Relaxed structures from a DFT study of CH2 adsorbed on Si-terminated C54-TiSi2(111)

They can include metastable forms and reference structures, such as a clean host or a free molecule. Learned potentials proposed many of the starting structures, and made any amorphous part.

A slab (CH2Si48Ti24), relaxed in rev-vdW-DF2 with the first 30 atoms held:
75
Lattice="11.8869 0 0 -3.2621 11.4608 0 0 0 22.5" pbc="T T F"
Si 0.07 2.651 6
Si 6.014 2.651 6
Si 2.945 6.471 6
Si 8.889 6.471 6
Si -0.123 10.292 6
Si 5.82 10.292 6
Si 3.042 1.896 6.934
Si 8.986 1.896 6.934
Si -0.026 5.716 6.934
Si 5.917 5.716 6.934
Si 2.849 9.536 6.934
Si 8.792 9.536 6.934
Ti 5.072 0.384 7.256
Ti 11.016 0.384 7.256
Ti 2.004 4.204 7.256
Ti 7.947 4.204 7.256
Ti -1.065 8.024 7.256
Ti 4.879 8.024 7.256
Ti -0.968 3.448 8.19
Ti 4.975 3.448 8.19
Ti 1.907 7.269 8.19
Ti 7.85 7.269 8.19
Ti -1.162 11.089 8.19
Ti 4.782 11.089 8.19
Si 1.062 1.936 8.512
Si 7.005 1.936 8.512
Si 3.937 5.757 8.512
Si 9.88 5.757 8.512
Si 0.868 9.577 8.512
Si 6.812 9.577 8.512
Si 0.927 5.019 9.443
Si 3.999 1.212 9.458
Si 9.942 1.206 9.456
Si 6.885 5.026 9.451
Si 3.799 8.84 9.465
Si -2.144 8.86 9.452
Si 8.866 3.446 9.725
Si 2.921 3.456 9.735
Si -0.164 7.277 9.701
Si 5.787 7.258 9.72
Si 2.729 11.089 9.734
Si 8.677 11.097 9.732
Si -0.04 2.707 10.53
Si 5.905 2.694 10.541
Si 8.772 6.532 10.541
Si -0.245 10.347 10.536
Si 5.706 10.347 10.534
Si 2.779 6.51 10.633
Ti 2 1.188 11.135
Ti 7.939 1.177 11.131
Ti -1.088 4.996 11.085
Ti 4.885 4.988 11.107
Ti 1.788 8.827 11.119
Ti 7.739 8.823 11.116
Ti 4.933 0.447 11.9
Ti 10.872 0.439 11.896
Ti 1.856 4.26 11.933
Ti 7.816 4.264 11.886
Ti -1.199 8.08 11.876
Ti 4.783 8.098 11.891
Si 6.729 6.56 12.235
Si 9.761 2.75 12.254
Si 3.827 2.753 12.255
Si 0.75 6.55 12.283
Si -2.324 10.379 12.259
Si 3.61 10.371 12.263
Si 0.208 2.553 12.879
Si 6.158 2.604 12.904
Si 9.075 6.385 12.895
Si 0.017 10.232 12.891
Si 5.952 10.251 12.894
Si 3.46 6.343 12.988
C 1.827 5.807 13.753
H 1.704 4.706 13.983
H 1.557 6.303 14.695

A slab (CH2Si48Ti24), relaxed in rev-vdW-DF2 with the first 30 atoms held:
75
Lattice="11.8869 0 0 -3.2621 11.4608 0 0 0 22.5" pbc="T T F"
Si 0.07 2.651 6
Si 6.014 2.651 6
Si 2.945 6.471 6
Si 8.889 6.471 6
Si -0.123 10.292 6
Si 5.82 10.292 6
Si 3.042 1.896 6.934
Si 8.986 1.896 6.934
Si -0.026 5.716 6.934
Si 5.917 5.716 6.934
Si 2.849 9.536 6.934
Si 8.792 9.536 6.934
Ti 5.072 0.384 7.256
Ti 11.016 0.384 7.256
Ti 2.004 4.204 7.256
Ti 7.947 4.204 7.256
Ti -1.065 8.024 7.256
Ti 4.879 8.024 7.256
Ti -0.968 3.448 8.19
Ti 4.975 3.448 8.19
Ti 1.907 7.269 8.19
Ti 7.85 7.269 8.19
Ti -1.162 11.089 8.19
Ti 4.782 11.089 8.19
Si 1.062 1.936 8.512
Si 7.005 1.936 8.512
Si 3.937 5.757 8.512
Si 9.88 5.757 8.512
Si 0.868 9.577 8.512
Si 6.812 9.577 8.512
Si 3.985 1.222 9.442
Si 9.939 1.206 9.461
Si 0.922 5.03 9.455
Si 6.873 5.027 9.458
Si -2.133 8.852 9.451
Si 3.81 8.858 9.453
Si 2.919 3.464 9.723
Si 8.866 3.452 9.729
Si -0.153 7.277 9.72
Si 5.799 7.272 9.733
Si 2.709 11.101 9.736
Si 8.675 11.085 9.721
Si -0.061 2.707 10.534
Si 5.897 2.701 10.528
Si 2.834 6.505 10.538
Si 8.759 6.516 10.545
Si 5.715 10.345 10.544
Si -0.215 10.371 10.634
Ti 1.969 1.202 11.077
Ti 7.93 1.181 11.148
Ti -1.081 4.999 11.123
Ti 4.872 5 11.127
Ti 1.802 8.798 11.091
Ti 7.76 8.828 11.125
Ti 10.906 0.426 11.897
Ti 1.859 4.257 11.892
Ti 7.814 4.262 11.895
Ti -1.199 8.056 11.895
Ti 4.745 8.072 11.9
Ti 4.9 0.419 12.001
Si 3.811 2.749 12.232
Si 0.758 6.539 12.227
Si -2.22 10.401 12.23
Si 3.651 10.364 12.181
Si 9.768 2.736 12.251
Si 6.704 6.567 12.261
Si 0.22 2.587 12.892
Si 6.133 2.624 12.878
Si 3.086 6.414 12.903
Si 9.043 6.407 12.908
Si 5.97 10.233 12.908
Si 0.085 9.863 13.08
C 0.987 11.162 13.999
H 3.638 0.407 14.577
H 1.793 10.722 14.605

A slab (CH2Si48Ti24), relaxed in rev-vdW-DF2 with the first 30 atoms held:
75
Lattice="11.8869 0 0 -3.2621 11.4608 0 0 0 22.5" pbc="T T F"
Si 0.07 2.651 6
Si 6.014 2.651 6
Si 2.945 6.471 6
Si 8.889 6.471 6
Si -0.123 10.292 6
Si 5.82 10.292 6
Si 3.042 1.896 6.934
Si 8.986 1.896 6.934
Si -0.026 5.716 6.934
Si 5.917 5.716 6.934
Si 2.849 9.536 6.934
Si 8.792 9.536 6.934
Ti 5.072 0.384 7.256
Ti 11.016 0.384 7.256
Ti 2.004 4.204 7.256
Ti 7.947 4.204 7.256
Ti -1.065 8.024 7.256
Ti 4.879 8.024 7.256
Ti -0.968 3.448 8.19
Ti 4.975 3.448 8.19
Ti 1.907 7.269 8.19
Ti 7.85 7.269 8.19
Ti -1.162 11.089 8.19
Ti 4.782 11.089 8.19
Si 1.062 1.936 8.512
Si 7.005 1.936 8.512
Si 3.937 5.757 8.512
Si 9.88 5.757 8.512
Si 0.868 9.577 8.512
Si 6.812 9.577 8.512
Si 9.962 1.213 9.439
Si 4.014 1.22 9.462
Si 0.93 5.024 9.46
Si 6.867 5.022 9.452
Si -2.138 8.84 9.456
Si 3.805 8.853 9.465
Si 2.918 3.445 9.716
Si 8.857 3.45 9.737
Si -0.15 7.262 9.731
Si 5.791 7.274 9.724
Si 2.729 11.099 9.74
Si 8.678 11.085 9.732
Si -0.046 2.688 10.536
Si 2.814 6.539 10.533
Si 8.764 6.498 10.536
Si -0.254 10.336 10.536
Si 5.729 10.347 10.533
Si 5.899 2.715 10.652
Ti 7.984 1.188 11.037
Ti 2.009 1.188 11.138
Ti -1.078 4.986 11.132
Ti 4.833 5.016 11.053
Ti 1.791 8.834 11.131
Ti 7.744 8.802 11.113
Ti 4.933 0.417 11.902
Ti 10.871 0.44 11.891
Ti 1.905 4.243 11.895
Ti 7.762 4.202 11.925
Ti -1.214 8.062 11.897
Ti 4.747 8.093 11.909
Si 0.761 6.548 12.245
Si 6.673 6.521 12.227
Si 9.736 2.725 12.301
Si 3.96 2.761 12.277
Si -2.331 10.374 12.264
Si 3.613 10.388 12.336
Si 0.197 2.619 12.888
Si 3.11 6.403 12.887
Si 9.005 6.385 12.894
Si 6.051 10.144 12.879
Si 0.004 10.21 12.892
Si 6.244 2.362 13.105
C 6.492 0.463 13.657
H 7.534 0.553 14.007
H 5.875 0.17 14.524
